Relaxed structures from a DFT study of these cases:
- W in place of one Al atom in the top plane of the Al/Sc-terminated Al3Sc(111) surface
- W in place of one Al atom 2.5 Å below the Al/Sc-terminated Al3Sc(111) surface
- W in place of one Al atom 4.9 Å below the Al/Sc-terminated Al3Sc(111) surface

They can include metastable forms, forms that only their symmetry keeps from distorting, and reference structures, such as a clean host or a free molecule. Many lattices were held, and may come from another functional. Learned potentials proposed many of the starting structures, and made any amorphous part.

A slab (53 Al, 18 Sc and 1 W atoms), relaxed in rev-vdW-DF2 with the first 24 atoms held:
72
Lattice="10.0212 0 0 -5.0106 8.6786 0 0 0 25.3" pbc="T T F"
Sc 3.34 0 5.5
Al 8.351 0 5.5
Al 0.835 1.446 5.5
Al 5.846 1.446 5.5
Sc -1.67 2.893 5.5
Al 3.34 2.893 5.5
Al 0.835 4.339 5.5
Al 5.846 4.339 5.5
Al -1.67 5.786 5.5
Sc 3.34 5.786 5.5
Al -4.176 7.232 5.5
Al 0.835 7.232 5.5
Al 1.67 0 7.862
Sc 6.681 0 7.862
Al -0.835 1.446 7.862
Al 4.176 1.446 7.862
Sc 1.67 2.893 7.862
Al 6.681 2.893 7.862
Al -0.835 4.339 7.862
Al 4.175 4.339 7.862
Sc -3.34 5.786 7.862
Al 1.67 5.786 7.862
Al -0.835 7.232 7.862
Al 4.175 7.232 7.862
Sc 0 0.002 10.245
Al 5.014 0.002 10.243
Al 2.504 1.449 10.243
Al 7.515 1.445 10.237
Al 0.004 2.894 10.234
Sc 5.013 2.894 10.245
Al -2.506 4.343 10.234
Al 2.502 4.337 10.241
Sc 0.001 5.787 10.239
Al 5.014 5.785 10.243
Al -2.505 7.228 10.241
Al 2.506 7.236 10.243
Al 8.363 0.005 12.618
Al 0.829 1.436 12.624
Al 5.844 1.459 12.618
Sc -1.663 2.906 12.602
Al 3.332 2.886 12.617
Al 0.839 4.34 12.609
Al 5.84 4.328 12.624
Al -1.672 5.789 12.609
Sc 3.342 5.777 12.617
Al 0.837 7.235 12.606
Al 5.844 7.222 12.617
Sc -1.679 8.676 12.617
Al 4.138 1.415 15.013
Al 9.128 1.465 15.049
Sc 1.653 2.889 14.969
Al 6.725 2.852 15.048
Al -0.847 4.318 14.996
Al 4.17 4.328 15.017
Al 1.707 5.764 15.023
Sc 6.687 5.769 14.969
Al 4.167 7.183 15.013
Al -0.873 7.254 15.024
Al -3.347 8.668 15.017
Sc 1.668 8.675 14.955
W 7.48 1.383 17.245
Sc 5.016 2.851 17.336
Sc -0.014 5.761 17.298
Sc 4.972 8.662 17.336
Al -0.143 2.827 17.427
Al 7.531 4.182 17.427
Al 5.05 0.004 17.478
Al 2.496 1.399 17.464
Al 2.491 4.376 17.498
Al 4.975 5.754 17.463
Al -2.466 7.238 17.498
Al 2.489 7.268 17.478

A slab (53 Al, 18 Sc and 1 W atoms), relaxed in rev-vdW-DF2 with the first 24 atoms held:
72
Lattice="10.0212 0 0 -5.0106 8.6786 0 0 0 25.3" pbc="T T F"
Sc 3.34 0 5.5
Al 8.351 0 5.5
Al 0.835 1.446 5.5
Al 5.846 1.446 5.5
Sc -1.67 2.893 5.5
Al 3.34 2.893 5.5
Al 0.835 4.339 5.5
Al 5.846 4.339 5.5
Al -1.67 5.786 5.5
Sc 3.34 5.786 5.5
Al -4.176 7.232 5.5
Al 0.835 7.232 5.5
Al 1.67 0 7.862
Sc 6.681 0 7.862
Al -0.835 1.446 7.862
Al 4.176 1.446 7.862
Sc 1.67 2.893 7.862
Al 6.681 2.893 7.862
Al -0.835 4.339 7.862
Al 4.175 4.339 7.862
Sc -3.34 5.786 7.862
Al 1.67 5.786 7.862
Al -0.835 7.232 7.862
Al 4.175 7.232 7.862
Al 5.014 0.001 10.235
Al 2.504 1.447 10.23
Al 7.516 1.447 10.234
Sc 5.004 2.896 10.243
Al 2.499 4.34 10.237
Sc 0.002 5.789 10.243
Al 5.012 5.785 10.23
Al -2.502 7.227 10.237
Al 2.504 7.236 10.235
Sc -5.005 8.675 10.243
Al 0.011 2.901 10.253
Al -2.504 4.353 10.253
Al 0.831 1.427 12.612
Al 5.837 1.436 12.617
Al 3.311 2.895 12.598
Sc 8.343 2.879 12.617
Al 5.831 4.326 12.612
Sc 3.339 5.781 12.609
Al -4.159 7.208 12.598
Al 0.831 7.225 12.608
Sc -1.674 8.675 12.609
Al 3.335 8.666 12.617
Al 0.777 4.356 12.69
Al -1.627 5.744 12.689
Sc 1.657 8.656 14.943
Al 4.152 1.389 15.007
Al -0.865 1.509 15.026
Sc 1.667 2.864 14.969
Al 6.75 2.898 15.026
W -0.847 4.32 15.024
Al 4.143 4.347 15.019
Al 1.601 5.738 14.993
Sc 6.657 5.769 14.969
Al -0.841 7.148 14.993
Al 4.138 7.182 15.007
Al -3.317 8.654 15.019
Sc 4.979 2.853 17.287
Sc -0.025 5.743 17.327
Sc 4.992 8.632 17.287
Al -0.066 2.849 17.372
Al 7.511 4.26 17.372
Al 2.517 7.158 17.436
Al -0.07 8.652 17.435
Al 2.472 1.414 17.517
Al 7.494 1.409 17.471
Al 4.999 5.741 17.517
Al 2.528 4.328 17.577
Al -2.527 7.247 17.578

A slab (53 Al, 18 Sc and 1 W atoms), relaxed in rev-vdW-DF2 with the first 24 atoms held:
72
Lattice="10.0212 0 0 -5.0106 8.6786 0 0 0 25.3" pbc="T T F"
Sc 3.34 0 5.5
Al 8.351 0 5.5
Al 0.835 1.446 5.5
Al 5.846 1.446 5.5
Sc -1.67 2.893 5.5
Al 3.34 2.893 5.5
Al 0.835 4.339 5.5
Al 5.846 4.339 5.5
Al -1.67 5.786 5.5
Sc 3.34 5.786 5.5
Al -4.176 7.232 5.5
Al 0.835 7.232 5.5
Al 1.67 0 7.862
Sc 6.681 0 7.862
Al -0.835 1.446 7.862
Al 4.176 1.446 7.862
Sc 1.67 2.893 7.862
Al 6.681 2.893 7.862
Al -0.835 4.339 7.862
Al 4.175 4.339 7.862
Sc -3.34 5.786 7.862
Al 1.67 5.786 7.862
Al -0.835 7.232 7.862
Al 4.175 7.232 7.862
Al 7.512 1.422 10.236
Al -0.022 2.896 10.225
Sc 4.997 2.869 10.232
Al 2.487 4.323 10.236
Sc 0 5.782 10.238
Al -2.508 7.228 10.232
Al 2.519 7.214 10.225
Sc 5.007 8.676 10.238
Al 2.489 1.451 10.256
Al 7.457 4.355 10.317
Al 5.055 5.742 10.317
Al 0.013 8.666 10.256
Al 0.827 1.403 12.619
Al 5.815 1.509 12.636
Al 3.411 2.897 12.636
Sc 8.36 2.853 12.622
Al 0.82 4.315 12.616
W 5.837 4.322 12.621
Al -1.772 5.733 12.593
Sc 3.303 5.773 12.622
Al 5.852 7.117 12.594
Al 0.803 7.203 12.619
Sc -1.681 8.659 12.613
Al 3.329 8.653 12.616
Al 6.628 2.88 14.928
Al 4.192 4.286 14.927
Al 4.125 1.357 15.036
Al 9.119 1.446 15.046
Sc 1.647 2.841 14.963
Al -0.861 4.257 15.038
Al 1.706 5.726 15.046
Sc 6.658 5.744 14.978
Al -0.865 7.199 14.993
Al 4.118 7.167 15.039
Al -3.353 8.635 14.994
Sc 1.639 8.631 14.963
Sc 4.974 2.827 17.301
Sc -0.029 5.726 17.296
Sc 4.975 8.622 17.296
Al 2.471 1.364 17.499
Al 7.503 1.414 17.53
Al -0.034 2.834 17.526
Al 2.486 4.311 17.528
Al 7.495 4.25 17.48
Al 4.947 5.722 17.48
Al -2.535 7.178 17.529
Al 2.474 7.171 17.526
Al -0.052 8.607 17.499
